Relaxed surfaces of SSeMg2 (R3m)

Miller indices refer to the conventional cell with roughly a = 4.1 Å, c = 20.1 Å. A slab's termination, or an adsorbate's site, needn't be the most stable one. Unless it was free, the lattice is the bulk crystal's, which may come from another functional.

A (11-20) slab (14 Mg, 7 S and 7 Se atoms), relaxed in r2SCAN:
28
Lattice="7.1046 0 0 2.3682 6.7093 0 0 0 26.6255" pbc="T T F"
Se 4.678 3.337 6.904
S 0.024 0.008 7.222
Mg 6.877 2.337 7.458
Mg 4.499 5.716 7.634
Mg 3.611 2.483 9.059
Se 1.239 3.422 9.186
Mg 8.335 5.992 9.214
S 3.604 0.032 9.27
Se 4.764 3.404 11.198
S 0.05 0.042 11.28
Mg 7.156 2.497 11.26
Mg 4.78 5.988 11.31
S 3.615 0.054 13.313
Mg 3.618 2.512 13.313
Se 1.234 3.422 13.313
Mg 8.341 5.994 13.313
S 0.05 0.042 15.345
Mg 4.78 5.988 15.315
Mg 7.156 2.497 15.366
Se 4.764 3.404 15.427
S 3.604 0.032 17.355
Se 1.239 3.422 17.44
Mg 8.335 5.992 17.411
Mg 3.611 2.483 17.566
Mg 4.499 5.716 18.991
Mg 6.877 2.337 19.167
S 0.024 0.008 19.403
Se 4.678 3.337 19.721

A (01-18) slab (14 Mg, 7 S and 7 Se atoms), relaxed in r2SCAN with the first 12 atoms held:
28
Lattice="4.1018 0 0 0 11.6081 0 0 0 26.7566" pbc="T T F"
S 2.051 2.913 11.319
Mg 0 7.229 11.266
Se 2.051 8.73 11.338
Mg 0 1.508 11.384
Mg 2.051 4.33 13.32
S 0 0.014 13.372
Se 0 5.831 13.391
Mg 2.051 10.217 13.437
Mg 0 1.431 15.373
Se 2.051 2.932 15.444
S 2.051 8.723 15.425
Mg 0 7.318 15.49
Se 2.051 3.174 7.024
S 2.051 8.609 7.237
Mg 0 1.892 7.533
Mg 0 7.49 7.653
Mg 2.051 10.106 9.139
Se 0 0.041 9.239
Mg 2.051 4.372 9.283
S 0 5.747 9.331
S 0 5.829 17.449
Mg 2.051 4.454 17.548
Mg 2.051 10.061 17.535
Se 0 11.596 17.502
Mg 0 1.942 19.116
Mg 0 7.478 19.199
S 2.051 3.07 19.531
Se 2.051 8.742 19.727
